Relaxed surfaces of La5W2O12 (C2/m)

Miller indices refer to the conventional cell with roughly a = 13.1 Å, b = 6.0 Å, c = 8.0 Å, beta = 107.9°. A slab's termination, or an adsorbate's site, needn't be the most stable one. Unless it was free, the lattice is the bulk crystal's, which may come from another functional.

A (11-2) slab with H added as an adsorbate (HLa15O36W6, net moment 4 μB), relaxed in r2SCAN+U with the first 19 atoms held:
58
Lattice="7.1369 0 0 0.0176 12.3522 0 0 0 24.8522" pbc="T T F"
O 3.161 6.95 6.697
O 2.701 4.127 6.897
O 5.797 5.939 6.93
O 6.204 10.19 7.175
O 2.451 12.141 7.209
W 4.105 5.243 7.358
O 5.158 3.507 7.717
La 6.835 8.069 7.836
La 0.218 12.149 7.847
La 3.935 10.467 7.853
La 3.441 1.856 7.973
La 0.24 4.153 7.988
O 1.932 9.017 8.431
O 1.11 2.024 8.605
W 2.98 7.154 8.583
O 4.974 0.065 8.68
O 1.196 6.245 8.742
O 4.705 8.186 8.804
O 3.923 5.458 9.271
O 0.712 11.219 9.928
O 6.982 4.144 10.327
O 0.017 8.412 10.278
O 3.48 10.365 10.307
O 3.589 2.167 10.363
W 1.677 9.486 10.416
O 2.693 7.688 10.614
La 4.483 0.064 11.085
La 1.307 2.351 11.083
La 0.891 6.138 11.231
La 4.663 4.287 11.255
La 4.929 8.458 11.253
O 6.755 0.697 11.713
W 0.652 11.28 11.93
O 2.322 4.333 11.996
O 5.794 6.344 12.011
O 2.198 0 12.081
O 6.056 10.472 12.086
O 1.621 9.549 12.403
O 5.558 2.882 12.972
O 4.687 0.166 13.602
W 6.492 1.219 13.73
O 1.203 2.202 13.698
O 4.423 8.385 13.718
O 1.148 6.434 13.764
O 0.41 11.728 13.984
O 4.311 4.849 14.215
La 2.008 4.299 14.305
La 5.986 6.641 14.36
La 2.617 0.372 14.536
La 2.061 8.694 14.501
La 5.475 10.333 14.549
W 5.28 3.237 14.859
O 6.975 8.652 15.18
O 3.214 10.586 15.261
O 3.665 2.577 15.465
O 6.66 4.307 15.455
O 6.255 1.535 15.836
H 7.007 1.875 16.331

A (11-2) slab with H added as an adsorbate (HLa15O36W6, net moment 2 μB), relaxed in r2SCAN+U with the first 19 atoms held:
58
Lattice="7.1369 0 0 0.0176 12.3522 0 0 0 24.8522" pbc="T T F"
O 3.161 6.95 6.697
O 2.701 4.127 6.897
O 5.797 5.939 6.93
O 6.204 10.19 7.175
O 2.451 12.141 7.209
W 4.105 5.243 7.358
O 5.158 3.507 7.717
La 6.835 8.069 7.836
La 0.218 12.149 7.847
La 3.935 10.467 7.853
La 3.441 1.856 7.973
La 0.24 4.153 7.988
O 1.932 9.017 8.431
O 1.11 2.024 8.605
W 2.98 7.154 8.583
O 4.974 0.065 8.68
O 1.196 6.245 8.742
O 4.705 8.186 8.804
O 3.923 5.458 9.271
O 0.724 11.23 9.943
O 6.969 4.145 10.312
O 0.02 8.421 10.274
O 3.487 10.371 10.304
O 3.574 2.159 10.351
W 1.682 9.485 10.425
O 2.699 7.683 10.618
La 1.289 2.337 11.05
La 4.484 0.062 11.072
La 0.896 6.125 11.223
La 4.636 4.313 11.269
La 4.939 8.458 11.253
O 6.749 0.692 11.696
W 0.652 11.296 11.94
O 2.284 4.287 11.991
O 5.812 6.349 11.996
O 6.083 10.456 12.1
O 2.227 12.344 12.11
O 1.631 9.553 12.409
O 5.588 2.785 12.835
O 4.748 0.12 13.604
W 6.452 1.264 13.714
O 1.149 2.129 13.74
O 1.173 6.421 13.75
O 4.441 8.355 13.718
O 0.368 11.799 14.018
O 4.346 4.792 14.056
La 2.034 4.27 14.307
La 6.007 6.588 14.354
La 2.086 8.656 14.488
La 2.646 0.363 14.562
La 5.495 10.292 14.564
W 5.321 3.161 14.745
O 7.004 8.625 15.171
O 3.227 10.574 15.254
O 3.645 2.556 15.388
O 6.699 4.262 15.376
O 6.266 1.516 15.802
H 7.063 1.884 16.215

A (11-2) slab with H added as an adsorbate (HLa15O36W6, net moment 2 μB), relaxed in r2SCAN+U with the first 19 atoms held:
58
Lattice="7.1369 0 0 0.0176 12.3522 0 0 0 24.8522" pbc="T T F"
O 3.161 6.95 6.697
O 2.701 4.127 6.897
O 5.797 5.939 6.93
O 6.204 10.19 7.175
O 2.451 12.141 7.209
W 4.105 5.243 7.358
O 5.158 3.507 7.717
La 6.835 8.069 7.836
La 0.218 12.149 7.847
La 3.935 10.467 7.853
La 3.441 1.856 7.973
La 0.24 4.153 7.988
O 1.932 9.017 8.431
O 1.11 2.024 8.605
W 2.98 7.154 8.583
O 4.974 0.065 8.68
O 1.196 6.245 8.742
O 4.705 8.186 8.804
O 3.923 5.458 9.271
O 0.671 11.276 9.97
O 3.605 2.182 10.346
O 6.997 4.151 10.329
O 7.136 8.394 10.271
O 3.489 10.366 10.292
W 1.68 9.48 10.432
O 2.707 7.662 10.626
La 4.475 0.04 11.08
La 1.331 2.345 11.076
La 4.678 4.243 11.178
La 0.898 6.141 11.232
La 4.951 8.469 11.225
O 6.703 0.813 11.776
W 0.62 11.346 11.931
O 2.357 4.348 12.041
O 2.269 0.076 12.15
O 5.779 6.308 12.054
O 5.955 10.444 12.175
O 1.602 9.545 12.429
O 5.481 3.007 13.074
O 4.728 0.284 13.615
O 1.07 2.255 13.637
W 6.439 1.324 13.785
O 1.135 6.509 13.808
O 4.478 8.388 13.805
O 0.355 11.819 14.01
La 2.006 4.333 14.35
La 5.929 6.545 14.365
La 2.219 8.671 14.389
La 2.557 0.437 14.502
La 5.461 10.457 14.491
O 4.247 4.965 14.565
W 5.291 3.218 14.987
O 3.238 10.627 15.169
O 3.598 2.568 15.441
O 6.672 4.364 15.469
O 7.001 8.675 15.592
O 6.245 1.557 15.683
H 7.044 8.698 16.553

A (11-2) slab with H added as an adsorbate (HLa15O36W6, net moment 2 μB), relaxed in r2SCAN+U with the first 19 atoms held:
58
Lattice="7.1369 0 0 0.0176 12.3522 0 0 0 24.8522" pbc="T T F"
O 3.161 6.95 6.697
O 2.701 4.127 6.897
O 5.797 5.939 6.93
O 6.204 10.19 7.175
O 2.451 12.141 7.209
W 4.105 5.243 7.358
O 5.158 3.507 7.717
La 6.835 8.069 7.836
La 0.218 12.149 7.847
La 3.935 10.467 7.853
La 3.441 1.856 7.973
La 0.24 4.153 7.988
O 1.932 9.017 8.431
O 1.11 2.024 8.605
W 2.98 7.154 8.583
O 4.974 0.065 8.68
O 1.196 6.245 8.742
O 4.705 8.186 8.804
O 3.923 5.458 9.271
O 0.729 11.219 9.94
O 3.612 2.184 10.334
O 6.99 4.139 10.328
O 3.513 10.338 10.349
O 0.032 8.362 10.351
W 1.662 9.526 10.417
O 2.681 7.709 10.625
La 4.49 0.025 11.079
La 1.334 2.337 11.069
La 4.677 4.24 11.174
La 0.882 6.136 11.226
La 4.94 8.478 11.257
O 6.727 0.758 11.832
O 2.355 4.323 12.04
W 0.648 11.339 12.038
O 2.266 0.161 12.106
O 5.756 6.295 12.06
O 5.961 10.485 12.137
O 1.628 9.663 12.515
O 5.429 2.977 13.091
O 4.714 0.246 13.645
O 1.046 2.245 13.664
W 6.408 1.316 13.842
O 1.148 6.474 13.75
O 4.404 8.447 13.778
O 0.377 11.855 14.127
La 1.986 4.335 14.354
La 5.919 6.626 14.38
La 2.042 8.538 14.414
La 2.56 0.531 14.453
La 5.592 10.35 14.52
O 4.21 4.984 14.633
W 5.266 3.258 14.999
O 7.003 8.67 15.183
O 3.565 2.564 15.432
O 6.671 4.388 15.434
O 3.23 10.635 15.587
O 6.208 1.593 15.722
H 3.091 10.68 16.539

A (11-2) slab with H added as an adsorbate (HLa15O36W6, net moment 2 μB), relaxed in r2SCAN+U with the first 19 atoms held:
58
Lattice="7.1369 0 0 0.0176 12.3522 0 0 0 24.8522" pbc="T T F"
O 3.161 6.95 6.697
O 2.701 4.127 6.897
O 5.797 5.939 6.93
O 6.204 10.19 7.175
O 2.451 12.141 7.209
W 4.105 5.243 7.358
O 5.158 3.507 7.717
La 6.835 8.069 7.836
La 0.218 12.149 7.847
La 3.935 10.467 7.853
La 3.441 1.856 7.973
La 0.24 4.153 7.988
O 1.932 9.017 8.431
O 1.11 2.024 8.605
W 2.98 7.154 8.583
O 4.974 0.065 8.68
O 1.196 6.245 8.742
O 4.705 8.186 8.804
O 3.923 5.458 9.271
O 0.701 11.23 9.937
O 3.603 2.156 10.348
O 7.016 4.14 10.332
O 0.014 8.405 10.288
O 3.477 10.363 10.306
W 1.67 9.491 10.423
O 2.69 7.687 10.616
La 4.492 0.046 11.071
La 1.327 2.347 11.083
La 4.707 4.238 11.173
La 0.904 6.137 11.261
La 4.929 8.446 11.259
O 6.745 0.726 11.74
W 0.639 11.306 11.943
O 2.404 4.343 12.004
O 5.774 6.309 12.021
O 2.196 0.007 12.084
O 6.052 10.479 12.089
O 1.612 9.56 12.407
O 5.5 2.988 13.076
O 4.715 0.235 13.539
O 1.067 2.22 13.605
O 4.434 8.394 13.712
W 6.434 1.277 13.808
O 1.125 6.415 13.783
O 0.383 11.758 13.987
La 2.104 4.313 14.311
La 5.944 6.662 14.381
La 2.576 0.389 14.546
La 2.063 8.691 14.503
La 5.489 10.365 14.555
O 4.281 4.986 14.675
W 5.232 3.149 14.969
O 6.975 8.675 15.168
O 3.219 10.611 15.216
O 3.502 2.487 15.416
O 6.245 1.445 15.693
O 6.754 4.187 15.842
H 0.047 3.554 16.434

A (11-2) slab with H added as an adsorbate (HLa15O36W6, net moment 2 μB), relaxed in r2SCAN+U with the first 19 atoms held:
58
Lattice="7.1369 0 0 0.0176 12.3522 0 0 0 24.8522" pbc="T T F"
O 3.161 6.95 6.697
O 2.701 4.127 6.897
O 5.797 5.939 6.93
O 6.204 10.19 7.175
O 2.451 12.141 7.209
W 4.105 5.243 7.358
O 5.158 3.507 7.717
La 6.835 8.069 7.836
La 0.218 12.149 7.847
La 3.935 10.467 7.853
La 3.441 1.856 7.973
La 0.24 4.153 7.988
O 1.932 9.017 8.431
O 1.11 2.024 8.605
W 2.98 7.154 8.583
O 4.974 0.065 8.68
O 1.196 6.245 8.742
O 4.705 8.186 8.804
O 3.923 5.458 9.271
O 0.699 11.234 9.921
O 3.628 2.15 10.34
O 7.027 4.125 10.329
O 0.034 8.371 10.303
O 3.484 10.317 10.327
W 1.651 9.517 10.464
O 2.686 7.69 10.628
La 4.525 0.001 11.066
La 1.359 2.307 11.072
La 4.715 4.195 11.148
La 0.933 6.119 11.241
La 4.948 8.417 11.236
O 6.777 0.71 11.75
W 0.695 11.232 11.898
O 2.401 4.315 12.033
O 2.307 0.004 12.109
O 5.803 6.256 12.052
O 5.996 10.396 12.127
O 1.612 9.498 12.485
O 5.525 2.942 13.05
O 4.773 0.222 13.581
O 1.116 2.191 13.611
W 6.494 1.246 13.755
O 1.18 6.445 13.81
O 4.518 8.33 13.791
O 0.409 11.742 13.995
La 2.054 4.272 14.341
La 5.97 6.486 14.361
La 2.264 8.607 14.423
La 2.6 0.362 14.475
La 5.52 10.398 14.462
O 4.294 4.904 14.602
W 5.342 3.144 14.966
O 3.302 10.567 15.17
O 3.65 2.485 15.408
O 6.73 4.287 15.438
O 7.046 8.62 15.599
O 6.292 1.482 15.65
H 7.073 8.675 16.559

A (11-2) slab with H added as an adsorbate (HLa15O36W6, net moment 2 μB), relaxed in r2SCAN+U with the first 19 atoms held:
58
Lattice="7.1369 0 0 0.0176 12.3522 0 0 0 24.8522" pbc="T T F"
O 3.161 6.95 6.697
O 2.701 4.127 6.897
O 5.797 5.939 6.93
O 6.204 10.19 7.175
O 2.451 12.141 7.209
W 4.105 5.243 7.358
O 5.158 3.507 7.717
La 6.835 8.069 7.836
La 0.218 12.149 7.847
La 3.935 10.467 7.853
La 3.441 1.856 7.973
La 0.24 4.153 7.988
O 1.932 9.017 8.431
O 1.11 2.024 8.605
W 2.98 7.154 8.583
O 4.974 0.065 8.68
O 1.196 6.245 8.742
O 4.705 8.186 8.804
O 3.923 5.458 9.271
O 0.676 11.299 9.979
O 3.609 2.177 10.343
O 6.992 4.145 10.329
O 7.138 8.403 10.278
O 3.492 10.374 10.277
W 1.682 9.484 10.432
O 2.702 7.657 10.621
La 4.483 0.034 11.075
La 1.331 2.347 11.07
La 4.676 4.239 11.169
La 0.883 6.141 11.22
La 4.933 8.478 11.243
O 6.689 0.829 11.793
W 0.621 11.365 11.934
O 2.359 4.337 12.034
O 5.761 6.316 12.052
O 2.276 0.107 12.154
O 5.979 10.453 12.179
O 1.652 9.591 12.42
O 5.418 3.001 13.098
O 4.713 0.256 13.641
O 1.056 2.256 13.649
W 6.407 1.322 13.802
O 1.146 6.471 13.757
O 4.397 8.442 13.79
O 0.378 11.836 14.017
La 2 4.341 14.352
La 5.916 6.623 14.379
La 2.042 8.55 14.38
La 2.556 0.536 14.451
La 5.589 10.352 14.522
O 4.22 4.987 14.653
W 5.28 3.247 15.005
O 7.006 8.684 15.174
O 3.578 2.562 15.445
O 6.682 4.374 15.439
O 3.204 10.64 15.573
O 6.222 1.575 15.697
H 3.052 10.677 16.522

A (11-2) slab with H added as an adsorbate (HLa15O36W6, net moment 2 μB), relaxed in r2SCAN+U with the first 19 atoms held:
58
Lattice="7.1369 0 0 0.0176 12.3522 0 0 0 24.8522" pbc="T T F"
O 3.161 6.95 6.697
O 2.701 4.127 6.897
O 5.797 5.939 6.93
O 6.204 10.19 7.175
O 2.451 12.141 7.209
W 4.105 5.243 7.358
O 5.158 3.507 7.717
La 6.835 8.069 7.836
La 0.218 12.149 7.847
La 3.935 10.467 7.853
La 3.441 1.856 7.973
La 0.24 4.153 7.988
O 1.932 9.017 8.431
O 1.11 2.024 8.605
W 2.98 7.154 8.583
O 4.974 0.065 8.68
O 1.196 6.245 8.742
O 4.705 8.186 8.804
O 3.923 5.458 9.271
O 0.662 11.288 9.975
O 3.609 2.182 10.341
O 7.006 4.153 10.331
O 7.135 8.394 10.267
O 3.483 10.368 10.285
W 1.678 9.481 10.429
O 2.71 7.66 10.624
La 4.467 0.038 11.079
La 1.339 2.352 11.084
La 4.692 4.227 11.152
La 0.901 6.146 11.237
La 4.95 8.47 11.225
O 6.682 0.85 11.777
W 0.601 11.376 11.934
O 2.376 4.36 12.046
O 2.254 0.1 12.146
O 5.769 6.303 12.057
O 5.938 10.468 12.169
O 1.581 9.566 12.421
O 5.449 3.06 13.114
O 4.711 0.311 13.612
O 1.054 2.279 13.637
W 6.418 1.358 13.789
O 1.131 6.518 13.801
O 4.472 8.403 13.793
O 0.333 11.851 14.001
La 2.006 4.352 14.359
La 5.919 6.553 14.366
La 2.212 8.676 14.377
La 2.542 0.457 14.504
La 5.447 10.477 14.484
O 4.229 5 14.676
W 5.281 3.24 15.029
O 3.223 10.641 15.153
O 3.587 2.571 15.458
O 6.678 4.378 15.484
O 7.002 8.702 15.572
O 6.237 1.567 15.688
H 7.051 8.75 16.532
